Relaxed surfaces of AgInSe2 (I-42d)

Miller indices refer to the conventional cell with roughly a = 6.1 Å, c = 11.8 Å. A slab's termination, or an adsorbate's site, needn't be the most stable one. Unless it was free, the lattice is the bulk crystal's, which may come from another functional.

A (101) slab (6 Ag, 6 In and 12 Se atoms), relaxed in r2SCAN+rVV10 with the first 10 atoms held:
24
Lattice="6.1174 0 0 -3.0587 6.6451 0 0 0 29.9844" pbc="T T F"
Ag 3.059 2.619 11.923
Se 1.529 0.59 12.631
In 0 5.237 13.28
Se 4.621 3.224 13.959
In 0 1.211 14.638
Se 1.529 5.858 15.288
Ag 3.059 3.829 15.996
Se 1.496 1.816 16.675
Ag 0 6.448 17.354
Se -1.529 4.419 18.062
Se 1.659 3.404 7.335
Se -1.561 5.909 8.269
In 2.677 1.498 8.599
In -0.017 4.037 9.162
Se 4.758 1.913 10.007
Ag -2.842 6.402 10.483
Se 1.468 4.62 11.243
In 0.018 2.45 18.714
Se 4.686 0.377 19.355
In 3.166 5.049 20.17
Se 1.685 2.915 20.672
Ag 2.758 0.423 21.032
Ag -0.094 4.257 21.758
Se -1.961 5.72 22.431

A (110) slab (6 Ag, 6 In and 12 Se atoms), relaxed in r2SCAN+rVV10:
24
Lattice="7.3152 0 0 -2.1995 6.9767 0 0 0 25.2607" pbc="T T F"
Se 2.718 6.082 6.7
Se 0.055 2.631 7.29
In 6.882 0.159 7.815
Ag 2.353 3.869 7.931
Ag 1.793 6.725 9.024
In -1.089 3.532 9.424
Se -0.86 6.124 9.376
Se 3.84 2.466 9.535
Se 2.635 6.008 11.47
Ag 5.102 6.969 11.497
Se 0.101 2.631 11.573
In 2.585 3.401 11.622
In 1.485 6.89 13.639
Se -0.999 6.119 13.688
Se 3.735 2.52 13.79
Ag 6.202 3.48 13.763
Se 2.74 5.955 15.726
In 0.01 0.043 15.837
Se 0.24 2.635 15.885
Ag 2.892 3.236 16.236
Ag 3.453 0.381 17.33
In 5.782 3.647 17.445
Se -1.045 6.12 17.97
Se 3.818 2.593 18.561

A (102) slab (10 Ag, 10 In and 20 Se atoms), relaxed in r2SCAN+rVV10:
40
Lattice="6.1174 0 0 0 16.9969 0 0 0 22.9386" pbc="T T F"
Se 4.52 2.183 6.725
Se 4.766 6.297 7.018
Se 4.431 14.781 6.993
Se 4.628 10.445 7.3
Ag 5.54 0.013 7.697
In 5.71 4.031 7.86
Ag 5.714 12.787 7.877
In 5.797 8.342 8.131
Ag 3.526 1.931 9.101
Ag 3.307 6.006 9.196
In 3.176 14.831 9.167
Se 1.636 16.964 9.189
Se 1.59 4.005 9.449
Se 1.855 8.306 9.422
In 3.096 10.651 9.382
Se 1.605 12.724 9.489
Ag 6.098 8.231 11.295
In 0.162 16.882 11.29
Se 4.616 14.867 11.421
Se 4.691 1.97 11.469
Se 4.616 6.071 11.518
Se 4.671 10.469 11.469
In 0.162 4.056 11.648
Ag 6.098 12.707 11.644
Se 1.605 8.214 13.449
Se 1.855 12.632 13.516
Se 1.59 16.933 13.49
In 3.096 10.287 13.557
Se 1.636 3.973 13.75
Ag 3.307 14.932 13.743
Ag 3.526 2.01 13.837
In 3.176 6.106 13.771
In 5.797 12.596 14.808
Ag 5.714 8.151 15.062
In 5.71 16.907 15.079
Ag 5.54 3.928 15.241
Se 4.628 10.493 15.638
Se 4.431 6.157 15.945
Se 4.766 14.641 15.921
Se 4.52 1.758 16.213

A (211) slab (8 Ag, 8 In and 16 Se atoms), relaxed in r2SCAN+rVV10 with the first 14 atoms held:
32
Lattice="7.3152 0 0 -0.3583 11.3238 0 0 0 26.031" pbc="T T F"
Se 5.96 3.195 10.836
In 6.957 9.671 11.198
Se 4.502 10.451 11.545
Ag 5.857 5.621 11.864
Se 3.375 6.436 12.226
Ag 4.757 1.571 12.53
Se 2.275 2.404 12.849
In 3.299 8.845 13.196
Se 0.845 9.643 13.501
In 2.2 4.795 13.863
Se 7.06 5.575 14.21
Ag 1.1 0.745 14.529
Se 5.933 1.56 14.891
Ag 6.957 8.019 15.195
Se 4.616 1.115 7.047
Ag 6.71 0.426 8.163
In 4.365 2.86 8.855
Se 2.18 4.167 8.919
Ag 3.701 11.142 9.214
Se 0.989 11.315 9.621
Se 6.608 7.446 9.989
In 1.118 2.444 10.52
Ag 1.424 6.273 10.539
In 5.45 3.978 15.33
Se 4.5 8.953 15.452
Se 3.244 4.782 16.242
Ag 2.702 7.432 16.475
In 4.212 11.312 16.611
Se 2.189 0.867 16.946
Se 0.537 7.755 17.702
In 0.323 10.236 17.678
Se 5.584 11.285 18.73
